Relaxed structures: Hg0.3125Zn0.375Cd0.3125S0.375Se0.5Te0.125/Zn0.75Mg0.25S0.3125Se0.125Te0.5625 on InP(001)

Each layer is strained to the substrate's lattice, and an alloy is one quasirandom cell.

Bulk Hg0.3125Zn0.375Cd0.3125S0.375Se0.5Te0.125, strained in its (001) plane (5 Cd, 5 Hg, 6 S, 8 Se, 2 Te and 6 Zn atoms), relaxed in r2SCAN+rVV10:
32
Lattice="8.3226 0 0 0 8.3226 0 0 0 11.8546" pbc="T T T"
Zn 4.109 0.083 0.692
Hg 0.037 8.202 0.724
Zn 4.072 4.12 0.769
Hg 0.052 4.229 0.908
Se 6.117 0.142 2.157
Se 6.085 4.058 2.188
S 2.23 4.255 2.226
Se 2.21 8.215 2.242
Cd 2.034 2.136 3.645
Zn 2.158 6.154 3.564
Zn 6.271 2.112 3.669
Hg 6.229 6.272 3.653
S 8.204 2.147 5.008
Se 0.172 6.192 5.034
Se 4.258 2.142 5.08
Se 4.024 6.163 5.101
Cd 0.026 0.086 6.496
Cd 4.194 8.309 6.54
Hg 0.057 4.125 6.754
Cd 4.129 4.162 6.775
Se 6.268 8.286 8.115
S 6.232 4.157 8.154
Te 2.114 0.002 8.346
S 2.134 4.166 8.373
Cd 5.97 2.103 9.618
Zn 2.274 2.241 9.71
Zn 2.057 6.085 9.769
Hg 6.239 6.181 9.752
Te 0.046 2.126 11.008
S 0.119 6.158 11.054
S 4.022 2.131 11.278
Se 4.052 6.219 11.269

Bulk Zn0.75Mg0.25S0.3125Se0.125Te0.5625, strained in its (001) plane (4 Mg, 5 S, 2 Se, 9 Te and 12 Zn atoms), relaxed in r2SCAN+rVV10:
32
Lattice="8.3226 0 0 0 8.3226 0 0 0 11.7477" pbc="T T T"
Zn 8.179 3.959 0.726
Zn 8.301 0.184 0.842
Zn 4.336 4.105 0.926
Zn 4.146 0.077 1.025
S 1.992 0.105 2.159
S 6.304 0.088 2.167
Te 2.015 4.103 2.196
S 6.331 4.054 2.181
Mg 6.426 6.24 3.446
Zn 6.348 2.06 3.47
Zn 1.945 1.934 3.603
Mg 1.865 6.467 3.641
Te 4.181 2.048 4.941
Se 8.282 2.035 5.028
Te 4.198 6.212 5.059
S 8.254 6.287 5.122
Zn 0.007 4.203 6.33
Zn 8.284 8.285 6.437
Zn 4.136 4.075 6.55
Mg 4.331 0.031 6.732
Te 6.302 4.067 7.996
Te 1.982 0.017 8.136
Se 6.444 0.109 8.071
Te 2.006 4.132 8.065
Mg 6.244 6.363 9.479
Zn 6.438 2.006 9.632
Zn 1.879 2.093 9.735
Zn 2.05 6.216 9.652
S 8.277 2.045 11.11
Te 4.196 2.057 11.065
Te 4.145 6.278 11.224
Te 8.308 6.26 11.214

A superlattice of the two layers (6 Cd, 8 Hg, 6 Mg, 17 S, 17 Se, 14 Te and 28 Zn atoms), relaxed in r2SCAN:
96
Lattice="8.3226 0 0 0 8.3226 0 0 0 35.4021" pbc="T T T"
Hg 0.042 4.159 0.514
Hg 8.246 8.283 0.601
Zn 4.195 0.002 0.846
Zn 4.078 4.139 0.792
Se 6.194 4.002 2.103
S 2.122 4.246 2.104
Se 2.116 8.225 2.17
Se 6.188 0.124 2.272
Zn 2.091 6.146 3.49
Cd 2.022 2.154 3.6
Hg 6.306 6.153 3.641
Zn 6.321 2.14 3.713
Se 4.017 6.152 5.014
Se 4.249 2.15 5.063
S 8.239 2.154 5.069
Se 0.198 6.184 5.097
Cd 4.173 8.282 6.514
Cd 0.012 0.085 6.559
Hg 0.053 4.121 6.826
Cd 4.113 4.19 6.761
S 6.201 4.169 8.201
Se 6.227 8.299 8.161
Te 2.127 0.01 8.398
S 2.15 4.179 8.426
Cd 5.97 2.119 9.694
Zn 2.275 2.261 9.778
Zn 2.058 6.09 9.839
Hg 6.237 6.197 9.82
Te 0.05 2.159 11.113
S 0.118 6.135 11.15
S 4.009 2.151 11.376
Se 4.043 6.214 11.365
Zn 4.075 0.087 12.636
Hg 0.102 8.2 12.646
Zn 4.062 4.129 12.761
Hg 0.049 4.231 12.935
Se 6.121 0.167 14.029
Se 6.063 4.078 14.224
Se 2.221 8.217 14.248
S 2.236 4.292 14.291
Zn 6.229 2.047 15.625
Hg 6.137 6.383 15.595
Cd 2.06 2.137 15.676
Zn 2.163 6.196 15.674
S 8.166 2.052 16.981
Se 0.074 6.27 17.024
Se 4.282 2.053 17.143
Se 4.07 6.261 17.25
Zn 8.17 4.075 18.23
Zn 8.295 0.087 18.357
Zn 4.319 4.123 18.495
Zn 4.173 0.032 18.565
S 6.322 0.041 19.725
S 1.993 0.079 19.694
Te 1.989 4.117 19.738
S 6.336 4.102 19.723
Zn 6.377 2.063 20.998
Mg 6.435 6.236 21.047
Zn 1.939 1.924 21.132
Mg 1.888 6.468 21.213
Te 4.188 2.059 22.485
Se 8.29 2.033 22.596
Te 4.202 6.218 22.665
S 8.276 6.286 22.707
Zn 0.017 4.201 23.93
Zn 8.27 8.284 24.035
Zn 4.136 4.069 24.145
Mg 4.298 0.057 24.319
Te 6.309 4.057 25.599
Se 6.419 0.108 25.671
Te 2.008 4.128 25.68
Te 1.961 0.018 25.753
Mg 6.278 6.357 27.086
Zn 6.448 1.999 27.259
Zn 2.044 6.215 27.282
Zn 1.869 2.091 27.369
Te 4.198 2.049 28.683
S 8.275 2.045 28.778
Te 4.163 6.279 28.822
Te 8.309 6.254 28.882
Zn 8.181 3.956 30.183
Zn 8.299 0.179 30.284
Zn 4.347 4.109 30.276
Zn 4.146 0.068 30.396
S 2.037 0.096 31.582
S 6.26 0.091 31.6
S 6.288 4.047 31.609
Te 2.072 4.096 31.615
Zn 6.252 2.056 32.935
Mg 6.381 6.236 32.882
Zn 2.057 1.927 33.039
Mg 1.968 6.459 33.078
Se 8.298 2.028 34.324
S 8.283 6.262 34.404
Te 4.166 2.041 34.596
Te 4.231 6.253 34.654
